Relaxed crystal structures

Bi(N3)3 (P-1), relaxed in r2SCAN+D4:
{"group": "P-1", "cell": {"a": 6.448, "b": 6.786, "c": 6.841, "alpha": 80.11, "beta": 68.6, "gamma": 82.74}, "sites": [["Bi", "2i", 0.1866, 0.4194, 0.1953], ["N", "2i", 0.1204, 0.6709, 0.4255], ["N", "2i", 0.1352, 0.3882, 0.8544], ["N", "2i", 0.1902, 0.8341, 0.3542], ["N", "2i", 0.19, 0.9122, 0.7903], ["N", "2i", 0.2605, 0.9877, 0.2869], ["N", "2i", 0.2745, 0.339, 0.6935], ["N", "2i", 0.2902, 0.7992, 0.8702], ["N", "2i", 0.3941, 0.6754, 0.9556], ["N", "2i", 0.4004, 0.2942, 0.5381]]}
